Relaxed structures: GaAs/Al0.125Ga0.875As0.8125Sb0.1875 on GaAs(001)

Each layer is strained to the substrate's lattice, and an alloy is one quasirandom cell.

A superlattice of the two layers (Al4As43Ga44Sb5), relaxed in r2SCAN:
96
Lattice="7.9917 0 0 0 7.9917 0 0 0 34.4108" pbc="T T T"
Ga 0.003 0.005 0.647
Ga 3.988 0.091 0.736
Ga 7.967 3.992 0.68
Ga 4.019 3.912 0.77
As 1.974 0.02 2.111
As 6.013 0.02 2.105
As 1.976 3.979 2.109
As 6.015 3.976 2.152
Ga 1.97 2 3.544
Ga 1.996 5.994 3.505
Ga 5.995 6.004 3.518
Ga 6.018 1.987 3.557
As 3.992 1.995 4.932
As 0.002 5.997 4.931
As 3.993 5.997 4.925
As 0.001 1.995 4.979
Ga 3.993 -0.001 6.347
Ga 3.995 3.997 6.343
Ga 0 4.006 6.36
Ga 0.002 7.982 6.363
As 2.001 3.999 7.764
As 5.99 3.999 7.764
As 2.001 7.988 7.764
As 5.99 7.988 7.764
Ga 1.998 1.996 9.17
Ga 5.993 1.998 9.174
Ga 2 5.996 9.174
Ga 5.991 5.994 9.178
As 0.003 1.995 10.585
As 3.993 1.994 10.584
As 0.002 5.997 10.585
As 3.993 5.997 10.583
Ga 7.991 -0.001 12.006
Ga 0.01 3.996 11.991
Ga 3.985 3.999 11.984
Ga 3.997 7.989 12
As 2.003 4 13.417
As 5.988 3.999 13.371
As 2.002 7.987 13.418
As 5.989 7.987 13.42
Ga 2.009 1.996 14.825
Ga 5.979 2.025 14.794
Ga 2.001 5.995 14.842
Ga 5.993 5.965 14.81
As 4.01 2.013 16.245
As 7.974 2.015 16.192
As 4.013 5.978 16.249
As 7.979 5.973 16.239
Al 7.889 0.022 17.579
Ga 4.085 7.99 17.638
Ga 0.009 3.968 17.659
Ga 3.991 3.996 17.698
Sb 1.976 0.02 19.122
As 6.019 0.028 19.123
As 1.98 3.969 19.126
As 6.015 3.972 19.077
Ga 6.071 5.967 20.47
Al 6.001 2.03 20.565
Ga 1.895 5.902 20.588
Ga 2.002 2.08 20.682
As 7.96 2.036 22.042
As 4.039 2.056 22.047
Sb 4.02 5.972 22.033
As 7.943 5.958 22.035
Ga 7.915 0.002 23.41
Ga 4.097 0.104 23.488
Ga 7.975 3.994 23.519
Ga 4.007 3.929 23.601
Sb 1.991 0.008 24.964
As 6.021 0.016 24.961
As 1.981 3.977 24.978
As 6.009 3.984 24.966
Ga 6.008 2.019 26.388
Ga 5.996 5.975 26.371
Ga 1.986 2.078 26.496
Ga 2.003 5.902 26.473
As 4.032 2.029 27.849
As 7.956 2.031 27.845
As 4.032 5.959 27.848
As 7.962 5.954 27.844
Al 7.895 0.008 29.183
Ga 4.08 7.988 29.222
Ga 4.025 3.996 29.324
Ga 7.963 3.978 29.306
Sb 1.982 0.012 30.721
As 6.014 0.024 30.714
As 1.984 3.967 30.717
As 6.008 3.979 30.759
Ga 6.069 6.004 32.114
Al 5.996 1.994 32.196
Ga 1.902 5.891 32.185
Ga 2.003 2.08 32.273
As 7.975 2.014 33.649
As 7.966 5.978 33.649
As 4.019 2.018 33.662
Sb 4.004 5.979 33.659
